Relaxed structures from a DFT study of interstitial Cl in amorphous In-Ga oxide (In:Ga = 1:2)

They can include metastable forms and reference structures, such as a clean host or a free molecule. Learned potentials proposed many of the starting structures, and made any amorphous part.

A periodic cell (ClGa48In24O108, charge -1), relaxed in r2SCAN:
181
Lattice="13.1035 0 0 0 13.1035 0 0 0 13.1035" pbc="T T T"
O 5.323 1.333 0.137
O 2.924 10.034 0.082
In 9.364 10.185 0.204
Ga 4.532 6.18 0.277
Cl 5.321 11.682 0.382
O 0.685 8.203 0.494
O 6.512 6.434 0.816
O 8.662 8.298 0.86
O 0.479 11.209 0.88
O 6.04 9.263 1.05
Ga 3.31 1.373 1.061
O 10.799 0.685 1.161
O 6.025 3.556 1.164
O 3.696 7.842 1.212
O 8.598 2.783 1.252
In 7.82 4.806 1.327
O 9.76 5.877 1.382
Ga 4.254 9.696 1.394
Ga 11.702 5.29 1.487
In 6.853 1.627 1.562
Ga 0.419 3.088 1.605
O 11.057 9.837 1.594
O 11.595 3.373 1.718
O 9.092 11.6 1.674
Ga 6.997 7.932 1.764
Ga 10.182 2.263 2.021
O 4.267 5.398 1.98
O 1.695 1.889 2.092
O 0.43 4.804 2.288
Ga 0.538 7.832 2.322
In 11.064 11.909 2.335
O 12.007 6.937 2.361
In 10.122 7.851 2.355
O 4.147 0.933 2.609
O 6.95 12.983 2.623
Ga 5.249 3.958 2.834
In 1.335 11.089 2.829
O 3.316 10.161 2.904
Ga 3.642 6.826 2.988
Ga 8.167 11.815 3.235
O 1.811 6.877 3.252
O 0.276 9.353 3.334
O 6.933 4.917 3.432
O 7.823 7.687 3.367
O 12.71 12.37 3.388
O 4.974 8.109 3.546
Ga 2.779 1.582 3.738
O 6.448 2.402 3.689
O 3.731 3.304 3.739
O 9.642 2.25 3.789
O 2.12 12.688 3.907
Ga 0.63 5.491 4.035
In 5.612 0.431 4.116
O 7.543 10.396 4.228
O 9.776 12.261 4.192
O 10.158 8.666 4.273
Ga 4.335 9.612 4.481
O 4.322 5.93 4.631
In 6.274 6.637 4.563
In 8.022 3.446 4.747
O 4.957 11.443 4.743
Ga 0.389 0.093 4.852
O 1.309 1.789 4.881
O 12.456 4.098 4.902
Ga 8.394 8.833 4.884
In 12.114 8.947 4.947
O 12.831 6.838 5.043
Ga 3.63 4.365 5.243
O 9.758 5.163 5.172
O 1.812 4.691 5.326
O 3.986 0.943 5.365
In 10.137 1.009 5.358
O 7.144 12.853 5.47
O 2.879 9.83 5.673
In 3.078 12.026 5.683
Ga 0.725 3.24 5.782
O 11.653 10.857 5.772
Ga 6.512 11.048 5.783
O 12.125 0.912 5.945
O 5.718 9.271 5.927
Ga 9.923 11.295 5.859
O 7.667 7.435 5.959
Ga 11.343 4.874 6.129
O 1.024 12.135 6.242
O 8.664 2.14 6.41
O 7.3 4.77 6.394
Ga 8.723 5.976 6.441
O 8.828 9.96 6.463
O 4.657 3.644 6.55
Ga 0.365 7.103 6.786
Ga 4.554 1.835 6.866
O 12.867 8.818 6.898
O 9.508 12.719 6.94
Ga 7.671 0.383 7.169
O 2.156 7.419 7.193
O 5.151 6.505 7.313
Ga 2.67 9.228 7.372
O 10.693 3.852 7.541
O 12.567 5.666 7.468
Ga 5.838 8.285 7.468
In 12.944 10.923 7.452
O 0.476 2.836 7.554
O 6.012 1.142 7.728
Ga 12.688 1.247 7.716
O 6.779 11.375 7.668
O 3.639 12.029 7.656
Ga 6.218 4.997 7.875
O 9.72 6.297 7.901
Ga 3.399 6.303 7.954
O 3.182 1.678 8.123
Ga 9.541 2.499 8.147
O 2.557 4.7 8.089
Ga 8.329 10.19 8.29
O 4.233 8.934 8.359
O 11.075 1.411 8.54
O 1.535 10.126 8.535
O 7.205 8.73 8.591
O 0.654 13.093 8.692
Ga 2.61 0.057 8.786
O 8.38 1.143 8.841
In 0.575 4.512 8.895
In 5.118 11.398 9.043
O 5.649 3.755 9.056
Ga 10.494 4.937 9.121
O 11.695 11.333 9.099
O 7.137 5.981 9.224
O 9.818 9.154 9.159
In 3.634 3.321 9.312
In 8.74 7.4 9.416
O 8.748 11.504 9.531
In 10.252 12.929 9.52
O 9.158 3.679 9.631
In 6.524 1.864 9.712
O 3.684 6.587 9.756
O 12.023 4.09 10.094
O 0.729 6.321 10.155
Ga 11.045 9.987 10.199
O 3.484 12.284 10.164
Ga 4.166 8.392 10.28
Ga 1.179 9.786 10.281
O 10.341 6.278 10.447
O 6.246 12.831 10.434
O 5.226 9.923 10.54
O 2.12 4.039 10.639
Ga 0.354 13.095 10.594
O 1.617 1.302 10.679
O 4.585 2.092 10.791
O 12.641 9.015 10.757
Ga 2.368 5.909 10.896
O 2.428 8.66 11.006
Ga 7.838 12.135 11.021
O 11.779 0.35 11.143
In 6.574 5.927 11.201
O 0.974 11.408 11.228
In 12.181 6.864 11.276
O 7.977 7.635 11.445
O 9.133 0.244 11.487
O 7.112 2.754 11.543
Ga 8.789 3.455 11.452
In 4.484 0.113 11.697
O 5.143 7.542 11.748
Ga 1.897 2.63 11.875
Ga 11.976 3.684 11.896
O 10.853 10.69 11.915
O 5.032 4.867 12.049
In 6.455 9.163 12.044
O 10.392 2.73 12.128
O 7.828 10.659 12.059
O 8.401 5.124 12.273
Ga 10.572 0.856 12.436
Ga 5.211 3.052 12.436
O 2.707 6.347 12.597
Ga 9.335 6.859 12.593
O 10.894 7.888 12.594
O 0.299 2.865 12.802
O 12.049 5.307 12.753
Ga 2.421 8.194 12.912
Ga 1.912 11.538 12.858
O 2.703 0.055 12.995
In 12.351 9.658 13.034
O 3.253 2.877 13.067

A periodic cell (ClGa48In24O108, charge -1), relaxed in HSE06:
181
Lattice="13.1035 0 0 0 13.1035 0 0 0 13.1035" pbc="T T T"
O 2.98 10.024 0.068
O 5.33 1.348 0.163
In 9.369 10.207 0.187
Ga 4.522 6.175 0.287
Cl 5.402 11.665 0.269
O 0.703 8.23 0.5
O 6.524 6.438 0.814
O 8.686 8.329 0.864
O 0.532 11.191 0.869
O 6.03 9.267 1.047
Ga 3.325 1.369 1.066
O 10.769 0.681 1.154
O 6.041 3.567 1.18
O 3.687 7.824 1.214
O 8.592 2.791 1.268
In 7.826 4.814 1.336
O 9.756 5.896 1.386
Ga 4.249 9.654 1.419
Ga 11.698 5.289 1.484
In 6.853 1.642 1.586
Ga 0.418 3.09 1.602
O 11.069 9.873 1.577
O 11.591 3.37 1.715
Ga 7.023 7.946 1.729
O 9.077 11.579 1.683
Ga 10.177 2.267 2.022
O 4.277 5.401 1.987
O 1.698 1.897 2.088
O 0.409 4.797 2.297
O 12.015 6.945 2.337
Ga 0.547 7.833 2.32
In 10.159 7.88 2.315
In 11.036 11.923 2.345
O 4.131 0.91 2.624
O 6.938 12.993 2.633
Ga 5.263 3.969 2.844
In 1.322 11.088 2.827
O 3.311 10.18 2.898
Ga 3.634 6.813 2.997
O 1.807 6.862 3.241
Ga 8.148 11.817 3.235
O 0.279 9.349 3.336
O 6.942 4.923 3.447
O 7.78 7.721 3.356
O 12.692 12.37 3.378
O 4.923 8.116 3.55
Ga 2.773 1.581 3.737
O 6.457 2.403 3.703
O 3.747 3.295 3.73
O 9.645 2.258 3.791
O 2.095 12.667 3.924
Ga 0.626 5.484 4.037
In 5.6 0.433 4.125
O 10.155 8.658 4.237
O 9.761 12.273 4.182
O 7.551 10.414 4.258
In 6.269 6.673 4.532
Ga 4.311 9.618 4.491
O 4.344 5.915 4.624
Ga 0.38 0.083 4.85
In 8.021 3.458 4.758
O 4.937 11.438 4.763
O 1.304 1.78 4.876
O 12.461 4.098 4.917
Ga 8.398 8.832 4.875
In 12.099 8.946 4.928
O 12.836 6.842 5.024
Ga 3.635 4.356 5.23
O 9.756 5.139 5.201
In 10.151 1.018 5.343
O 1.817 4.674 5.306
O 3.977 0.932 5.371
O 7.108 12.855 5.49
O 2.864 9.838 5.684
In 3.058 12.027 5.697
Ga 0.73 3.232 5.779
O 11.628 10.843 5.763
Ga 6.487 11.043 5.795
O 12.124 0.92 5.941
O 7.683 7.412 5.92
O 5.707 9.24 5.907
Ga 9.902 11.303 5.85
Ga 11.341 4.853 6.143
O 0.998 12.137 6.257
O 8.68 2.149 6.401
O 7.317 4.748 6.445
O 4.622 3.625 6.545
Ga 8.718 5.968 6.452
O 8.847 9.946 6.463
Ga 0.36 7.101 6.762
Ga 4.545 1.829 6.87
O 12.855 8.811 6.865
O 9.495 12.745 6.899
Ga 7.694 0.477 7.124
O 2.145 7.407 7.187
O 5.153 6.497 7.344
Ga 2.649 9.215 7.37
In 12.925 10.898 7.43
O 0.47 2.84 7.55
O 12.567 5.67 7.457
Ga 5.812 8.293 7.469
O 10.701 3.852 7.565
O 6.015 1.146 7.72
Ga 12.695 1.244 7.716
O 6.727 11.281 7.669
O 3.616 12.03 7.666
Ga 6.24 5.017 7.92
O 9.698 6.289 7.925
Ga 3.396 6.309 7.965
O 3.191 1.678 8.143
O 2.545 4.711 8.116
Ga 9.561 2.501 8.167
O 4.203 8.898 8.348
Ga 8.307 10.17 8.278
O 11.078 1.387 8.538
O 1.503 10.102 8.525
O 7.213 8.684 8.562
O 0.662 0.015 8.715
Ga 2.608 0.063 8.799
O 8.376 1.172 8.827
In 0.565 4.521 8.888
O 5.636 3.737 9.034
In 5.114 11.428 9.042
Ga 10.487 4.946 9.136
O 11.691 11.312 9.082
O 9.791 9.151 9.19
In 3.634 3.323 9.312
O 7.14 5.962 9.289
In 8.728 7.395 9.436
O 8.739 11.525 9.473
In 10.268 12.911 9.518
O 9.175 3.681 9.646
In 6.524 1.873 9.704
O 3.669 6.592 9.767
O 12.028 4.099 10.095
O 0.716 6.306 10.179
Ga 11.049 9.972 10.194
O 3.508 12.315 10.168
Ga 4.159 8.391 10.275
Ga 1.171 9.786 10.277
O 6.258 12.847 10.415
O 10.343 6.289 10.462
O 5.234 9.914 10.489
O 2.132 4.034 10.643
Ga 0.366 13.096 10.612
O 1.627 1.292 10.726
O 4.6 2.105 10.801
O 12.641 9.011 10.757
Ga 2.362 5.9 10.896
O 2.426 8.673 11.004
Ga 7.844 12.129 10.981
O 11.787 0.334 11.149
O 1 11.406 11.229
In 6.584 5.965 11.26
In 12.178 6.862 11.287
O 9.155 0.213 11.463
O 7.119 2.75 11.536
Ga 8.786 3.464 11.457
O 7.979 7.645 11.47
In 4.507 0.139 11.698
O 5.145 7.571 11.749
Ga 1.904 2.642 11.886
Ga 11.973 3.686 11.895
O 10.867 10.671 11.911
In 6.424 9.212 12.037
O 7.868 10.632 11.994
O 10.393 2.725 12.123
O 5.053 4.876 12.071
O 8.411 5.126 12.289
Ga 10.57 0.856 12.424
Ga 5.226 3.056 12.441
O 2.712 6.353 12.588
Ga 9.348 6.861 12.591
O 10.912 7.88 12.615
O 0.303 2.886 12.802
O 12.036 5.304 12.754
Ga 1.96 11.521 12.85
Ga 2.431 8.197 12.902
O 2.755 0.029 13.015
In 12.366 9.672 13.036
O 3.262 2.868 13.072
